Relaxed structures from a DFT study of the aqueous cleavage of the Sn-O bond of Sn(OH)3-OSn(OH)2CH3 (a cluster model of a tin-oxo resist) by water; 3 further explicit waters, hydrolysis

They can include metastable forms and fragments. Learned potentials proposed many of the starting structures.

The reactants' complex (1 C, 16 H, 10 O and 2 Sn atoms, singlet), relaxed in B3LYP-D4 in a continuum of water:
29
pbc="F F F"
C -1.424 -2.88 -2.117
Sn -1.143 -1.315 -0.708
O -1.725 -1.109 1.211
O -2.463 0.185 -1.184
O 0.454 0.008 -0.851
Sn 1.541 1.101 0.733
O 1.768 -0.741 1.616
O 3.304 0.82 -0.243
O -0.445 1.17 1.769
O 0.517 -2.574 0.322
O 2.19 2.205 2.318
O -1.829 2.585 -0.039
O 0.885 2.691 -0.392
H -0.454 -3.074 -2.593
H -2.17 -2.548 -2.851
H -1.772 -3.764 -1.566
H -1.416 -1.848 1.76
H -2.682 0.192 -2.129
H 1.489 -0.718 2.545
H 3.415 1.49 -0.936
H -0.912 0.285 1.722
H 1.123 -3.007 -0.3
H -1.053 1.773 1.249
H 3.154 2.302 2.274
H 0.281 0.657 -1.555
H -0.904 2.764 -0.339
H -2.091 1.759 -0.521
H 1.079 -1.922 0.873
H 1.284 3.513 -0.068

The products' complex (1 C, 16 H, 10 O and 2 Sn atoms, singlet), relaxed in B3LYP-D4 in a continuum of water:
29
pbc="F F F"
C -1.62 -2.829 -2.308
Sn -1.131 -1.253 -0.97
O -0.567 -1.727 0.933
O -2.806 -0.335 -0.222
O -0.637 0.568 -1.704
Sn 1.653 1.684 1.124
O 1.977 2.477 2.927
O 0.209 2.475 -0.006
O 2.388 -0.116 0.562
O 1.185 -1.653 -1.23
O 0.116 0.45 2.152
O -2.136 1.746 1.439
O 3.225 2.773 0.434
H -1.086 -2.65 -3.251
H -2.706 -2.825 -2.467
H -1.295 -3.774 -1.853
H 0.159 -2.372 0.941
H -3.345 -0.954 0.296
H 1.388 2.077 3.587
H -0.117 1.782 -0.644
H 3.319 -0.016 0.305
H 1.533 -1.458 -2.115
H -1.496 2.249 0.892
H -0.761 0.925 2.084
H 0.109 0.5 -2.32
H -2.435 1.014 0.838
H -0.075 -0.442 1.702
H 1.682 -1.054 -0.592
H 3.27 2.738 -0.534
